Relaxed surfaces of Na2ZnSnS4 (I-4)

Miller indices refer to the conventional cell with roughly a = 6.5 Å, c = 9.1 Å. A slab's termination, or an adsorbate's site, needn't be the most stable one. Unless it was free, the lattice is the bulk crystal's, which may come from another functional.

A (101) slab (12 Na, 24 S, 6 Sn and 6 Zn atoms), relaxed in r2SCAN with the first 22 atoms held:
48
Lattice="6.4144 0 0 0 11.5046 0 0 0 30.7946" pbc="T T F"
S 1.271 0.346 12.108
S 4.478 6.098 12.108
Na 0 4.158 12.735
Na 3.207 9.91 12.735
S 4.812 2.032 13.639
S 1.605 7.784 13.639
Zn 0 0.388 14.066
Zn 3.207 6.14 14.066
S 1.937 4.311 14.768
S 5.144 10.064 14.768
Sn 3.207 2.37 15.397
Sn 0 8.122 15.397
S 1.602 0.615 15.749
S 4.809 6.367 15.749
Na 0 4.352 16.728
Na 3.207 10.104 16.728
S 4.478 2.522 17.433
S 1.271 8.274 17.433
Na 0 0.582 18.06
Na 3.207 6.334 18.06
S 1.605 4.207 18.964
S 4.812 9.96 18.964
Na 2.804 2.903 8.196
S 4.495 5.653 8.237
S 1.563 0.277 8.341
Zn 2.782 10.148 9.303
Zn 5.906 4.417 9.43
S 1.734 8.135 9.541
S 4.976 2.342 9.725
Sn 6.347 0.407 10.121
Sn 3.121 6.277 10.111
S 1.552 4.373 10.301
S 4.81 10.05 10.258
Na 6.302 8.178 11.619
Na 3.017 2.484 11.757
Zn 3.205 2.623 19.437
Zn 6.341 8.233 19.468
S 1.893 0.76 19.979
S 5.13 6.352 20.122
Sn 3.165 10.352 20.744
Sn 0.072 4.433 20.83
S 4.992 2.537 20.888
S 1.511 8.628 21.086
Na 6.316 11.26 21.627
Na 3.01 6.474 22.02
Na 2.916 2.044 22.656
S 1.339 4.45 22.797
S 3.981 10.857 22.872

A (101) slab (6 Na, 12 S, 3 Sn and 3 Zn atoms), relaxed in r2SCAN with the first 10 atoms held:
24
Lattice="6.4144 0 0 3.2072 5.7523 0 0 0 29.8899" pbc="T T F"
Na 6.414 0.582 11.83
S 8.019 4.207 12.735
Zn 3.207 2.564 13.161
S 1.937 0.735 13.863
Sn 6.414 4.546 14.493
S 4.809 2.791 14.844
Na 6.414 0.776 15.824
S 7.685 4.698 16.528
Na 3.207 2.758 17.155
S 1.605 0.631 18.06
S 5.242 2.367 7.656
Zn 6.369 0.601 8.417
S 8.529 4.37 8.454
Sn 3.409 2.491 9.162
S 1.86 0.682 9.613
Na 6.448 4.082 10.07
S 4.55 2.595 11.313
Zn 6.398 4.685 18.386
S 5.157 2.881 19.335
Sn 6.404 0.846 19.868
S 7.992 4.842 20.121
Na 2.817 2.355 20.493
Na 5.818 4.429 21.713
S 1.065 0.997 21.97
